Relaxed surfaces of ScPdSi (Pnma)

Miller indices refer to the conventional cell with roughly a = 6.6 Å, b = 4.1 Å, c = 7.4 Å. A slab's termination, or an adsorbate's site, needn't be the most stable one. Unless it was free, the lattice is the bulk crystal's, which may come from another functional.

A (210) slab (20 Pd, 20 Sc and 20 Si atoms), relaxed in r2SCAN+rVV10:
60
Lattice="7.4206 0 0 0 10.4071 0 0 0 26.6653" pbc="T T F"
Si 0.849 0.375 7.463
Si 2.861 5.578 7.463
Sc 2.279 2.882 7.751
Sc 1.431 8.085 7.751
Pd 0.589 5.188 8.27
Pd 3.121 10.392 8.27
Pd 6.94 2.114 8.559
Pd 4.191 7.318 8.559
Sc 5.137 4.535 8.755
Sc 5.994 9.739 8.755
Si 4.58 1.776 8.929
Si 6.551 6.98 8.929
Si 0.79 3.533 10.017
Si 2.921 8.736 10.017
Sc 1.386 0.75 10.247
Sc 2.324 5.953 10.247
Pd 3.199 3.03 10.605
Pd 0.511 8.233 10.605
Pd 4.226 0.16 10.984
Pd 6.905 5.364 10.984
Sc 5.983 2.437 11.367
Sc 5.148 7.641 11.367
Si 4.553 4.858 11.557
Si 6.578 10.061 11.557
Si 2.884 1.451 12.56
Si 0.826 6.654 12.56
Sc 1.395 3.877 12.76
Sc 2.315 9.08 12.76
Pd 0.512 0.955 13.144
Pd 3.198 6.159 13.144
Pd 4.222 3.267 13.521
Pd 6.909 8.47 13.521
Sc 5.105 0.345 13.906
Sc 6.025 5.549 13.906
Si 6.594 2.771 14.105
Si 4.537 7.975 14.105
Si 2.868 4.568 15.109
Si 0.842 9.771 15.109
Sc 2.273 1.785 15.298
Sc 1.438 6.988 15.298
Pd 0.515 4.062 15.681
Pd 3.195 9.265 15.681
Pd 6.909 1.192 16.06
Pd 4.222 6.396 16.06
Sc 5.096 3.472 16.419
Sc 6.035 8.676 16.419
Si 4.5 0.689 16.648
Si 6.631 5.893 16.648
Si 0.87 2.445 17.736
Si 2.84 7.649 17.736
Sc 2.283 4.89 17.91
Sc 1.427 10.094 17.91
Pd 3.229 2.108 18.107
Pd 0.481 7.311 18.107
Pd 6.831 4.237 18.395
Pd 4.3 9.441 18.395
Sc 5.989 1.34 18.914
Sc 5.142 6.544 18.914
Si 4.559 3.847 19.202
Si 6.572 9.051 19.202

A (210) slab with Pd4Sc2 beyond the crystal's formula (22 Pd, 20 Sc and 18 Si atoms), relaxed in r2SCAN+rVV10:
60
Lattice="7.4206 0 0 0 10.4071 0 0 0 26.6653" pbc="T T F"
Pd 0.679 0.211 7.422
Si 2.827 5.572 7.457
Sc 2.288 2.92 7.77
Sc 1.452 8.031 7.798
Pd 3.223 10.32 8.233
Pd 0.565 5.159 8.291
Pd 4.187 7.327 8.538
Pd 6.842 2.257 8.638
Sc 5.096 4.572 8.784
Sc 5.962 9.744 8.816
Si 4.515 1.779 8.924
Si 6.542 6.98 8.899
Si 0.854 3.519 10.044
Si 2.941 8.73 10.046
Sc 1.384 0.701 10.107
Sc 2.346 5.968 10.281
Pd 3.205 3.009 10.634
Pd 0.51 8.237 10.574
Pd 4.227 0.167 11.03
Pd 6.928 5.354 10.987
Sc 6.004 2.435 11.365
Sc 5.167 7.611 11.351
Si 4.556 4.851 11.555
Si 6.594 10.073 11.553
Si 2.836 1.443 12.542
Si 0.831 6.659 12.576
Sc 2.308 9.063 12.747
Sc 1.39 3.898 12.788
Pd 0.517 0.936 13.161
Pd 3.228 6.187 13.153
Pd 4.193 3.238 13.512
Pd 6.904 8.49 13.504
Sc 5.112 0.363 13.919
Sc 6.03 5.527 13.877
Si 6.589 2.766 14.089
Si 4.584 7.982 14.123
Si 2.865 4.575 15.11
Si 0.826 9.759 15.112
Sc 2.254 1.815 15.314
Sc 1.416 6.99 15.3
Pd 3.193 9.258 15.635
Pd 0.493 4.072 15.678
Pd 4.215 6.416 16.032
Pd 6.91 1.189 16.091
Sc 5.075 3.457 16.384
Si 4.48 0.695 16.62
Si 6.566 5.906 16.621
Sc 6.037 8.724 16.559
Si 2.905 7.647 17.741
Si 0.879 2.445 17.766
Sc 1.459 10.089 17.849
Sc 2.325 4.853 17.881
Pd 0.578 7.168 18.028
Pd 3.233 2.099 18.127
Pd 6.855 4.267 18.374
Pd 4.198 9.512 18.432
Sc 5.969 1.394 18.867
Sc 5.133 6.506 18.895
Si 4.594 3.854 19.208
Pd 6.742 9.214 19.243

A (210) slab with Pd2Sc2 beyond the crystal's formula (20 Pd, 20 Sc and 18 Si atoms), relaxed in r2SCAN+rVV10:
58
Lattice="7.4206 0 0 0 10.4071 0 0 0 26.6653" pbc="T T F"
Si 2.853 2.418 7.441
Sc 1.505 4.81 7.779
Sc 2.298 10.19 7.808
Pd 0.572 2.043 8.301
Pd 3.053 7.272 8.258
Pd 4.176 4.171 8.575
Pd 6.92 9.355 8.668
Sc 5.13 1.449 8.779
Si 6.56 3.915 8.814
Sc 5.839 6.604 8.892
Si 4.53 9.067 8.878
Si 0.841 0.364 10.034
Si 2.889 5.624 9.999
Sc 1.388 8.015 10.238
Sc 2.338 2.796 10.265
Pd 0.505 5.098 10.583
Pd 3.226 10.281 10.653
Pd 6.934 2.206 10.987
Pd 4.212 7.408 11.052
Sc 5.169 4.458 11.32
Sc 5.999 9.685 11.35
Si 4.57 1.711 11.552
Si 6.585 6.925 11.557
Si 0.846 3.514 12.562
Si 2.847 8.718 12.587
Sc 1.384 0.738 12.775
Sc 2.308 5.937 12.752
Pd 3.222 3.031 13.143
Pd 0.5 8.214 13.175
Pd 4.198 0.111 13.522
Pd 6.92 5.335 13.49
Sc 6.037 2.404 13.89
Sc 5.113 7.612 13.913
Si 4.573 4.831 14.079
Si 6.574 10.035 14.103
Si 2.851 1.431 15.113
Si 0.835 6.624 15.109
Sc 1.421 3.864 15.315
Sc 2.251 9.091 15.345
Pd 3.208 6.141 15.613
Pd 0.487 0.936 15.679
Pd 4.195 3.268 16.012
Pd 6.916 8.451 16.083
Sc 5.082 0.346 16.4
Sc 6.032 5.533 16.428
Si 6.58 2.778 16.631
Si 4.531 7.925 16.666
Si 2.891 4.482 17.787
Sc 1.582 6.945 17.773
Sc 2.29 1.692 17.886
Si 0.861 9.634 17.851
Pd 0.501 4.194 17.997
Pd 3.245 9.378 18.09
Pd 6.849 1.099 18.364
Pd 4.368 6.277 18.408
Sc 5.123 3.359 18.858
Sc 5.915 8.739 18.886
Si 4.568 0.724 19.225

A (210) slab with Pd2 beyond the crystal's formula (34 Pd, 32 Sc and 32 Si atoms), relaxed in r2SCAN+rVV10:
98
Lattice="10.4071 0 0 0 14.8411 0 0 0 27.1924" pbc="T T F"
Pd 0.406 3.026 8.371
Si 2.368 4.482 8.875
Si 7.555 6.634 8.991
Si 2.437 11.977 9.009
Si 7.666 14.003 8.998
Sc 10.017 5.333 9.212
Sc 4.913 5.972 9.27
Sc 10.163 12.575 9.281
Sc 4.948 13.406 9.275
Pd 7.266 4.316 9.786
Pd 2.053 6.719 9.784
Pd 7.255 11.753 9.808
Pd 2.071 14.257 9.814
Pd 9.44 0.513 10.01
Pd 4.128 3.243 10.057
Pd 9.308 7.932 10.143
Pd 4.165 10.65 10.106
Sc 6.638 1.439 10.279
Si 9.13 2.876 10.306
Sc 6.547 8.898 10.275
Sc 1.379 9.689 10.29
Si 3.8 8.278 10.434
Si 3.916 0.842 10.453
Sc 1.498 2.196 10.495
Si 9.03 10.29 10.466
Si 5.573 4.498 11.526
Si 0.378 6.616 11.544
Si 0.388 14.081 11.546
Si 5.596 11.934 11.551
Sc 2.808 5.067 11.8
Sc 7.987 6.042 11.78
Sc 2.799 12.524 11.797
Sc 8.031 13.473 11.797
Pd 10.251 4.197 12.106
Pd 5.039 6.914 12.144
Pd 10.272 11.654 12.147
Pd 5.087 14.323 12.174
Pd 7.423 3.199 12.47
Pd 2.215 7.909 12.499
Pd 7.434 10.638 12.511
Pd 2.247 0.473 12.583
Sc 9.678 1.455 12.882
Sc 4.492 2.29 12.914
Sc 9.7 8.853 12.91
Sc 4.467 9.704 12.887
Si 6.88 8.286 13.04
Si 6.929 0.849 13.063
Si 1.711 2.888 13.131
Si 1.708 10.287 13.062
Si 8.697 4.532 14.061
Si 3.479 6.572 14.13
Si 8.699 11.975 14.131
Si 3.527 13.975 14.153
Sc 5.915 5.131 14.279
Sc 0.729 5.966 14.31
Sc 5.941 12.558 14.305
Sc 0.707 13.408 14.282
Pd 8.161 6.947 14.609
Pd 2.984 4.222 14.722
Pd 2.973 11.624 14.682
Pd 8.192 14.353 14.693
Pd 5.368 0.507 15.049
Pd 5.32 7.938 15.018
Pd 0.135 10.607 15.045
Pd 0.156 3.224 15.086
Sc 2.42 1.379 15.413
Sc 7.599 2.353 15.392
Sc 2.376 8.789 15.396
Sc 7.608 9.737 15.395
Si 10.029 0.805 15.648
Si 10.019 8.181 15.646
Si 4.811 10.328 15.642
Si 4.834 2.923 15.667
Sc 8.909 5.225 16.697
Si 6.491 6.578 16.74
Si 1.377 11.971 16.727
Si 6.607 13.983 16.759
Si 1.277 4.544 16.887
Sc 3.77 5.982 16.914
Sc 9.029 12.573 16.902
Sc 3.86 13.364 16.918
Pd 1.099 14.329 17.05
Pd 6.279 4.177 17.136
Pd 6.242 11.612 17.087
Pd 0.967 6.908 17.183
Pd 8.354 0.702 17.408
Pd 3.141 3.104 17.407
Pd 8.336 8.005 17.378
Pd 3.152 10.508 17.385
Sc 5.494 1.448 17.923
Sc 5.46 8.856 17.917
Sc 0.244 9.687 17.912
Sc 0.39 2.087 17.98
Si 2.852 0.786 18.201
Si 2.741 8.259 18.194
Si 7.971 10.285 18.183
Si 8.039 2.939 18.318
Pd 10.001 4.395 18.821

A (210) slab with Sc2 beyond the crystal's formula (32 Pd, 34 Sc and 32 Si atoms), relaxed in r2SCAN+rVV10:
98
Lattice="10.4071 0 0 0 14.8411 0 0 0 26.4623" pbc="T T F"
Sc 9.539 1.82 7.777
Si 8.69 4.379 8.52
Si 3.488 6.537 8.623
Si 3.471 13.973 8.608
Si 8.682 12.028 8.654
Sc 5.958 5.097 8.927
Sc 0.8 5.938 8.925
Sc 6.012 12.578 8.896
Sc 0.78 13.389 8.912
Pd 8.323 14.395 9.171
Pd 3.057 4.266 9.433
Pd 8.346 6.717 9.369
Pd 3.114 11.717 9.434
Pd 5.237 0.467 9.683
Pd 0.115 3.189 9.739
Pd 5.221 7.896 9.706
Pd 0.011 10.646 9.729
Sc 2.454 1.374 9.927
Sc 2.453 8.852 9.901
Sc 7.664 9.684 9.932
Sc 7.577 2.238 10.092
Si 4.847 2.813 10.128
Si 10.086 8.267 10.067
Si 4.904 10.255 10.089
Si 10.093 0.799 10.192
Si 6.654 6.635 11.146
Si 6.724 14.082 11.1
Si 1.453 4.526 11.249
Si 1.458 11.915 11.181
Sc 9.085 5.084 11.386
Sc 3.858 6.023 11.411
Sc 9.096 12.547 11.433
Sc 3.907 13.457 11.419
Pd 6.14 4.22 11.749
Pd 6.151 11.662 11.745
Pd 0.928 6.934 11.754
Pd 0.963 14.313 11.798
Pd 3.305 3.169 12.145
Pd 8.482 7.928 12.135
Pd 3.313 10.627 12.136
Pd 8.492 0.499 12.229
Sc 0.363 2.287 12.532
Sc 0.345 9.708 12.529
Sc 5.578 1.425 12.586
Sc 5.572 8.857 12.559
Si 2.793 0.834 12.741
Si 7.997 2.899 12.743
Si 2.766 8.28 12.674
Si 7.983 10.308 12.704
Si 4.57 4.522 13.719
Si 9.775 6.586 13.722
Si 4.584 11.953 13.759
Si 9.801 13.982 13.789
Sc 1.797 5.134 13.931
Sc 6.989 5.995 13.876
Sc 1.815 12.554 13.934
Sc 6.996 13.404 13.903
Pd 4.075 6.921 14.233
Pd 9.262 4.252 14.317
Pd 9.254 11.635 14.327
Pd 4.085 14.333 14.328
Pd 1.233 0.487 14.708
Pd 6.427 3.2 14.713
Pd 1.197 7.948 14.665
Pd 6.417 10.6 14.717
Sc 8.661 8.805 15.043
Sc 3.471 9.714 15.03
Sc 8.709 1.398 15.052
Sc 3.482 2.337 15.076
Si 0.707 2.895 15.214
Si 5.914 0.785 15.317
Si 0.702 10.346 15.282
Si 5.843 8.18 15.362
Si 7.72 4.608 16.335
Si 2.475 6.621 16.27
Sc 4.99 5.182 16.371
Si 7.664 12.006 16.373
Si 2.481 13.995 16.395
Sc 10.113 6.046 16.535
Sc 4.904 12.578 16.531
Sc 10.115 13.41 16.562
Pd 2.045 4.231 16.723
Pd 2.149 11.616 16.733
Pd 7.33 6.954 16.779
Pd 7.346 14.366 16.756
Pd 9.51 3.155 17.029
Pd 9.453 10.544 17.029
Pd 4.222 0.704 17.093
Pd 4.244 7.867 17.291
Sc 1.36 1.482 17.538
Sc 6.609 2.324 17.535
Sc 1.38 8.873 17.55
Sc 6.555 9.684 17.566
Si 9.08 0.883 17.84
Si 3.885 10.234 17.808
Si 3.877 3.042 17.942
Si 9.097 8.289 17.854
Sc 3.028 5.601 18.685

A (210) slab with Sc2Si4 beyond the crystal's formula (18 Pd, 20 Sc and 22 Si atoms), relaxed in r2SCAN+rVV10:
60
Lattice="7.4206 0 0 0 10.4071 0 0 0 26.6653" pbc="T T F"
Si 0.927 0.413 7.469
Si 2.809 5.584 7.469
Sc 2.248 2.899 7.755
Sc 1.425 8.076 7.792
Si 3.165 10.282 8.13
Pd 0.542 5.176 8.29
Pd 4.154 7.347 8.53
Pd 6.901 2.136 8.557
Sc 5.095 4.56 8.754
Sc 6.006 9.766 8.771
Si 4.506 1.748 8.906
Si 6.525 7.011 8.904
Si 0.773 3.52 10.043
Si 2.867 8.741 10.056
Sc 2.314 5.944 10.25
Sc 1.402 0.753 10.281
Pd 3.18 3.033 10.596
Pd 0.494 8.217 10.628
Pd 4.218 0.136 10.999
Pd 6.889 5.387 10.979
Sc 5.967 2.407 11.339
Sc 5.132 7.647 11.36
Si 6.586 10.071 11.534
Si 4.55 4.833 11.558
Si 2.874 1.451 12.568
Si 0.832 6.645 12.571
Sc 1.396 3.875 12.758
Sc 2.311 9.083 12.784
Pd 3.202 6.169 13.117
Pd 0.496 0.947 13.165
Pd 4.218 3.256 13.548
Pd 6.924 8.478 13.5
Sc 5.109 0.342 13.881
Sc 6.025 5.551 13.907
Si 6.589 2.78 14.094
Si 4.546 7.975 14.097
Si 2.871 4.593 15.107
Si 0.834 9.761 15.132
Sc 2.289 1.778 15.305
Sc 1.454 7.018 15.327
Pd 0.532 4.039 15.687
Pd 3.202 9.289 15.666
Pd 6.926 1.209 16.038
Pd 4.241 6.393 16.069
Sc 5.106 3.481 16.416
Sc 6.018 8.672 16.385
Si 4.554 0.684 16.609
Si 6.648 5.905 16.623
Si 0.895 2.415 17.762
Si 2.914 7.677 17.759
Sc 2.325 4.866 17.912
Sc 1.415 10.067 17.894
Pd 3.266 2.079 18.135
Pd 0.519 7.29 18.108
Pd 6.878 4.25 18.376
Si 4.255 9.551 18.535
Sc 5.996 1.349 18.873
Sc 5.172 6.527 18.911
Si 4.611 3.841 19.196
Si 6.494 9.013 19.197

A (210) slab with Sc4Si2 beyond the crystal's formula (18 Pd, 22 Sc and 20 Si atoms), relaxed in r2SCAN+rVV10:
60
Lattice="7.4206 0 0 0 10.4071 0 0 0 26.6653" pbc="T T F"
Si 0.909 0.435 7.418
Si 2.854 5.643 7.488
Sc 3.41 10.136 7.599
Sc 2.231 2.951 7.756
Sc 1.265 8.04 7.831
Pd 0.558 5.226 8.295
Pd 4.151 7.452 8.436
Pd 6.906 2.15 8.521
Sc 5.136 4.535 8.764
Si 4.486 1.755 8.931
Si 6.439 6.993 8.92
Sc 6.168 9.843 8.927
Si 0.745 3.525 10.027
Si 2.866 8.766 9.973
Sc 1.462 0.756 10.187
Sc 2.316 5.959 10.264
Pd 3.165 3.065 10.614
Pd 0.48 8.206 10.635
Pd 4.217 0.136 10.966
Pd 6.885 5.37 10.991
Sc 5.956 2.42 11.34
Sc 5.097 7.669 11.343
Si 4.544 4.867 11.553
Si 6.609 10.086 11.596
Si 2.882 1.444 12.558
Si 0.832 6.635 12.584
Sc 2.31 9.058 12.729
Sc 1.388 3.868 12.763
Pd 0.52 0.965 13.162
Pd 3.208 6.16 13.158
Pd 4.213 3.265 13.508
Pd 6.9 8.46 13.503
Sc 5.111 0.367 13.936
Sc 6.033 5.558 13.903
Si 6.589 2.79 14.081
Si 4.538 7.981 14.108
Si 2.877 4.559 15.112
Si 0.811 9.747 15.069
Sc 2.323 1.756 15.323
Sc 1.464 7.006 15.326
Pd 0.535 4.056 15.674
Pd 3.204 9.289 15.699
Pd 6.941 1.22 16.03
Pd 4.256 6.361 16.051
Sc 5.105 3.467 16.401
Sc 5.958 8.669 16.478
Si 6.676 5.9 16.639
Si 4.554 0.659 16.692
Si 0.981 2.432 17.745
Si 2.934 7.671 17.734
Sc 1.253 9.99 17.738
Sc 2.285 4.891 17.901
Pd 0.515 7.275 18.145
Pd 3.27 1.973 18.229
Pd 6.862 4.2 18.371
Sc 6.155 1.385 18.834
Sc 5.189 6.474 18.909
Sc 4.01 9.697 19.066
Si 4.566 3.782 19.178
Si 6.512 8.99 19.247

A (210) slab with Pd8Sc4 beyond the crystal's formula (24 Pd, 20 Sc and 16 Si atoms), relaxed in r2SCAN+rVV10:
60
Lattice="7.4206 0 0 0 10.4071 0 0 0 26.6653" pbc="T T F"
Pd 0.705 0.201 7.429
Pd 3.005 5.405 7.429
Sc 2.237 2.863 7.815
Sc 1.473 8.066 7.815
Pd 0.47 5.11 8.27
Pd 3.24 10.313 8.27
Pd 6.846 2.276 8.6
Pd 4.285 7.479 8.6
Sc 5.133 4.603 8.844
Sc 5.998 9.807 8.844
Si 4.517 1.807 8.889
Si 6.613 7.01 8.889
Si 0.822 3.509 10.069
Si 2.888 8.713 10.069
Sc 1.365 0.714 10.16
Sc 2.346 5.917 10.16
Pd 3.197 3.015 10.615
Pd 0.513 8.218 10.615
Pd 4.198 0.163 11.026
Pd 6.933 5.366 11.026
Sc 5.977 2.407 11.345
Sc 5.154 7.61 11.345
Si 4.539 4.867 11.553
Si 6.592 10.071 11.553
Si 2.827 1.45 12.566
Si 0.884 6.653 12.566
Sc 1.39 3.881 12.778
Sc 2.32 9.085 12.778
Pd 0.484 0.961 13.177
Pd 3.226 6.165 13.177
Pd 4.195 3.261 13.489
Pd 6.936 8.464 13.489
Sc 5.1 0.341 13.887
Sc 6.031 5.544 13.887
Si 6.537 2.772 14.099
Si 4.594 7.976 14.099
Si 2.881 4.558 15.113
Si 0.829 9.762 15.113
Sc 2.267 1.815 15.32
Sc 1.444 7.018 15.32
Pd 0.488 4.059 15.639
Pd 3.223 9.263 15.639
Pd 6.907 1.207 16.05
Pd 4.224 6.411 16.05
Sc 5.075 3.508 16.505
Sc 6.056 8.712 16.505
Si 4.533 0.713 16.596
Si 6.598 5.916 16.596
Si 0.807 2.415 17.777
Sc 2.288 4.822 17.822
Si 2.903 7.619 17.777
Sc 1.423 10.026 17.822
Pd 3.136 1.946 18.066
Pd 0.575 7.15 18.066
Pd 6.95 4.316 18.395
Pd 4.181 9.519 18.395
Sc 5.947 1.359 18.85
Sc 5.184 6.563 18.85
Pd 4.416 4.02 19.236
Pd 6.715 9.224 19.236

A (210) slab with Sc4 beyond the crystal's formula (32 Pd, 36 Sc and 32 Si atoms), relaxed in r2SCAN+rVV10:
100
Lattice="10.4071 0 0 0 14.8411 0 0 0 26.4623" pbc="T T F"
Sc 9.627 1.79 7.794
Sc 4.39 1.868 7.796
Si 8.667 4.384 8.479
Si 3.466 14.145 8.506
Si 3.468 6.495 8.61
Si 8.672 12.055 8.66
Sc 5.952 5.111 8.92
Sc 0.805 5.915 8.892
Sc 6.007 12.635 8.919
Sc 0.747 13.428 8.944
Pd 3.075 4.115 9.139
Pd 8.288 14.425 9.158
Pd 8.356 6.721 9.351
Pd 3.142 11.838 9.394
Pd 0.079 3.192 9.744
Pd 5.189 7.896 9.696
Pd 0 10.671 9.717
Pd 5.289 0.495 9.771
Sc 2.455 8.886 9.869
Sc 7.654 9.701 9.915
Sc 7.573 2.264 10.05
Si 10.091 8.284 10.031
Sc 2.372 1.404 10.09
Si 4.893 10.287 10.053
Si 10.048 0.798 10.246
Si 4.834 2.892 10.224
Si 6.651 6.629 11.128
Si 1.505 4.506 11.154
Si 1.453 11.933 11.179
Si 6.725 14.039 11.193
Sc 9.09 5.086 11.355
Sc 3.863 5.985 11.38
Sc 3.907 13.465 11.426
Sc 9.086 12.563 11.453
Pd 0.944 6.932 11.694
Pd 6.149 11.638 11.748
Pd 6.143 4.227 11.791
Pd 0.94 14.313 11.844
Pd 8.481 7.949 12.077
Pd 3.314 10.638 12.109
Pd 3.275 3.172 12.226
Pd 8.513 0.497 12.267
Sc 5.566 8.869 12.512
Sc 0.349 9.712 12.516
Sc 5.561 1.395 12.588
Sc 0.367 2.297 12.578
Si 2.773 8.279 12.62
Si 7.988 2.871 12.719
Si 7.987 10.305 12.705
Si 2.79 0.81 12.803
Si 4.58 4.55 13.743
Si 9.778 6.611 13.659
Si 4.581 11.956 13.758
Si 9.795 13.982 13.842
Sc 1.793 5.124 13.884
Sc 7.006 6.025 13.875
Sc 1.811 12.55 13.946
Sc 7.001 13.392 13.95
Pd 9.293 4.249 14.237
Pd 4.055 6.924 14.195
Pd 9.253 11.623 14.353
Pd 4.086 14.312 14.386
Pd 1.22 7.949 14.618
Pd 6.424 3.194 14.671
Pd 6.418 10.623 14.714
Pd 1.216 0.489 14.769
Sc 8.661 8.797 15.036
Sc 3.481 9.698 15.01
Sc 8.704 1.436 15.082
Sc 3.478 2.335 15.107
Si 5.916 0.792 15.335
Si 0.655 2.915 15.308
Si 5.842 8.223 15.269
Si 0.707 10.329 15.283
Si 7.733 4.528 16.238
Si 2.519 6.623 16.216
Sc 4.995 5.156 16.413
Sc 10.195 6.017 16.373
Si 7.674 11.974 16.41
Si 2.476 13.978 16.431
Sc 4.913 12.561 16.548
Sc 10.112 13.376 16.593
Pd 2.081 4.229 16.719
Pd 7.278 6.926 16.691
Pd 2.16 11.59 16.745
Pd 7.379 14.366 16.766
Pd 4.212 0.7 17.112
Pd 9.425 10.424 17.069
Pd 9.493 3.306 17.323
Pd 4.28 7.837 17.304
Sc 6.615 2.31 17.543
Sc 1.413 8.834 17.519
Sc 6.56 9.627 17.543
Sc 1.355 1.506 17.571
Si 3.895 10.207 17.803
Si 9.099 0.926 17.852
Si 3.9 3.036 17.984
Si 9.102 8.117 17.957
Sc 2.94 5.63 18.668
Sc 8.178 5.552 18.666

A (210) slab with Pd4Sc4 beyond the crystal's formula (20 Pd, 20 Sc and 16 Si atoms), relaxed in r2SCAN+rVV10:
56
Lattice="7.4206 0 0 0 10.4071 0 0 0 26.2437" pbc="T T F"
Sc 1.569 1.739 7.598
Sc 2.141 6.942 7.598
Pd 3.065 4.227 8.112
Pd 0.645 9.43 8.112
Si 6.596 0.924 8.415
Si 4.535 6.127 8.415
Pd 4.181 1.019 8.457
Pd 6.95 6.223 8.457
Sc 5.837 3.6 8.69
Sc 5.294 8.804 8.69
Si 2.828 2.476 9.796
Si 0.882 7.679 9.796
Sc 1.371 4.873 10.083
Sc 2.34 10.077 10.083
Pd 0.466 1.921 10.408
Pd 3.244 7.125 10.408
Pd 4.176 4.24 10.858
Pd 6.955 9.443 10.858
Sc 5.162 1.308 11.071
Sc 5.969 6.511 11.071
Si 6.567 3.777 11.334
Si 4.564 8.98 11.334
Si 0.884 0.379 12.395
Si 2.826 5.583 12.395
Sc 2.324 2.794 12.57
Sc 1.386 7.998 12.57
Pd 0.469 5.067 12.968
Pd 3.241 10.271 12.968
Pd 6.951 2.198 13.276
Pd 4.179 7.402 13.276
Sc 5.096 4.471 13.674
Sc 6.034 9.675 13.674
Si 4.595 1.683 13.849
Si 6.536 6.886 13.849
Si 0.853 3.489 14.91
Si 2.857 8.692 14.91
Sc 1.452 0.754 15.173
Sc 2.258 5.957 15.173
Pd 3.245 3.026 15.386
Pd 0.465 8.229 15.386
Pd 4.177 0.14 15.836
Pd 6.954 5.344 15.836
Sc 6.05 2.392 16.16
Sc 5.081 7.596 16.16
Si 4.592 4.789 16.447
Si 6.538 9.993 16.447
Sc 1.584 3.665 17.553
Sc 2.127 8.868 17.553
Pd 0.471 1.042 17.786
Si 2.886 1.138 17.829
Pd 3.239 6.246 17.786
Si 0.825 6.342 17.829
Pd 4.356 3.038 18.132
Pd 6.775 8.242 18.132
Sc 5.28 0.323 18.646
Sc 5.851 5.527 18.646

A (210) slab with Sc4Si8 beyond the crystal's formula (16 Pd, 20 Sc and 24 Si atoms), relaxed in r2SCAN+rVV10:
60
Lattice="7.4206 0 0 0 10.4071 0 0 0 26.6653" pbc="T T F"
Si 0.978 0.424 7.466
Si 2.732 5.627 7.466
Sc 2.252 2.904 7.794
Sc 1.458 8.107 7.794
Si 0.495 5.086 8.178
Si 3.215 10.29 8.178
Pd 6.946 2.152 8.554
Pd 4.184 7.355 8.554
Sc 5.086 4.583 8.76
Sc 6.044 9.787 8.76
Si 4.547 1.795 8.874
Si 6.584 6.999 8.874
Si 0.844 3.525 10.089
Si 2.866 8.728 10.089
Sc 1.405 0.742 10.279
Sc 2.305 5.945 10.279
Pd 3.211 3.013 10.619
Pd 0.5 8.216 10.619
Pd 4.228 0.167 10.95
Pd 6.903 5.37 10.95
Sc 5.987 2.426 11.345
Sc 5.144 7.629 11.345
Si 4.549 4.849 11.535
Si 6.582 10.053 11.535
Si 2.87 1.436 12.581
Si 0.84 6.64 12.581
Sc 1.394 3.884 12.801
Sc 2.316 9.088 12.801
Pd 0.487 0.952 13.142
Pd 3.223 6.156 13.142
Pd 4.198 3.27 13.523
Pd 6.933 8.473 13.523
Sc 5.104 0.338 13.865
Sc 6.027 5.541 13.865
Si 6.581 2.786 14.085
Si 4.55 7.989 14.085
Si 2.871 4.576 15.13
Si 0.839 9.78 15.13
Sc 2.276 1.796 15.32
Sc 1.434 7 15.32
Pd 0.517 4.055 15.716
Pd 3.193 9.259 15.716
Pd 6.921 1.209 16.046
Pd 4.21 6.413 16.046
Sc 5.116 3.48 16.386
Sc 6.015 8.684 16.386
Si 4.554 0.697 16.576
Si 6.576 5.901 16.576
Si 0.836 2.426 17.791
Si 2.874 7.63 17.791
Sc 2.334 4.842 17.905
Sc 1.376 10.046 17.905
Pd 3.236 2.07 18.111
Pd 0.474 7.274 18.111
Si 6.926 4.339 18.488
Si 4.205 9.543 18.488
Sc 5.962 1.318 18.871
Sc 5.169 6.522 18.871
Si 4.688 3.798 19.199
Si 6.443 9.002 19.199

A (210) slab with Sc8Si4 beyond the crystal's formula (16 Pd, 24 Sc and 20 Si atoms), relaxed in r2SCAN+rVV10:
60
Lattice="7.4206 0 0 0 10.4071 0 0 0 26.6653" pbc="T T F"
Si 1.063 0.491 7.418
Si 2.647 5.695 7.418
Sc 6.857 2.495 7.761
Sc 2.462 2.91 7.768
Sc 4.274 7.698 7.761
Sc 1.249 8.113 7.768
Pd 0.399 5.112 8.223
Pd 3.312 10.316 8.223
Sc 4.961 4.741 8.927
Sc 6.17 9.944 8.927
Si 4.603 1.858 8.951
Si 6.527 7.062 8.951
Si 0.799 3.451 9.969
Si 2.911 8.655 9.969
Sc 1.439 0.766 10.212
Sc 2.271 5.97 10.212
Pd 3.186 3.048 10.65
Pd 0.524 8.252 10.65
Pd 4.219 0.116 11.011
Pd 6.912 5.319 11.011
Sc 6.009 2.426 11.309
Sc 5.122 7.629 11.309
Si 4.515 4.899 11.576
Si 6.615 10.102 11.576
Si 2.855 1.437 12.579
Si 0.855 6.64 12.579
Sc 1.396 3.868 12.745
Sc 2.314 9.071 12.745
Pd 0.496 0.963 13.199
Pd 3.214 6.167 13.199
Pd 4.207 3.259 13.467
Pd 6.924 8.462 13.467
Sc 5.107 0.354 13.921
Sc 6.024 5.558 13.921
Si 6.565 2.785 14.086
Si 4.566 7.989 14.086
Si 2.905 4.527 15.089
Si 0.805 9.73 15.089
Sc 2.298 1.796 15.357
Sc 1.412 7 15.357
Pd 0.508 4.106 15.654
Pd 3.202 9.31 15.654
Pd 6.896 1.174 16.015
Pd 4.234 6.377 16.015
Sc 5.149 3.456 16.453
Sc 5.981 8.659 16.453
Si 4.509 0.771 16.696
Si 6.621 5.974 16.696
Si 0.893 2.363 17.714
Sc 2.459 4.685 17.738
Si 2.817 7.567 17.714
Sc 1.251 9.888 17.738
Pd 7.022 4.313 18.442
Pd 4.109 9.517 18.442
Sc 6.172 1.312 18.897
Sc 3.147 1.727 18.905
Sc 4.959 6.516 18.897
Sc 0.564 6.931 18.905
Si 4.774 3.731 19.247
Si 6.357 8.934 19.247
